Relaxed point defects in Rh4GeAs3 (Pm)

Each is one defect in a periodic cell, named by the atoms that it adds and removes. Nearby atoms may have rearranged, and its site needn't be the most stable one. Unless it was free, the lattice is the bulk crystal's, which may come from another functional.

One interstitial H atom (As6Ge2HRh8), relaxed in r2SCAN with the lattice free:
17
Lattice="5.5915 7.2137 -6.0881 11.2121 10.8106 -6.0638 -5.5418 -14.4838 6.0667" pbc="T T T"
H 13.458 13.112 -9.413
Ge 12.375 10.765 -8.645
Rh 11.262 9.008 -7.282
As 9.58 7.123 -6.644
As 7.384 5.347 -5.636
Rh 8.508 3.493 -4.317
Rh 8.423 7.197 -4.271
As 4.69 1.712 -3.602
Ge 6.719 0.003 -2.533
Rh 2.892 -1.887 -1.921
Rh 2.915 1.69 -1.933
Rh 5.723 -1.865 -1.243
As 3.996 -3.702 -0.595
As 1.788 -5.487 0.451
Rh 0.097 -7.31 1.103
Rh 0.068 -3.661 1.138
As -0.938 -9.112 2.482
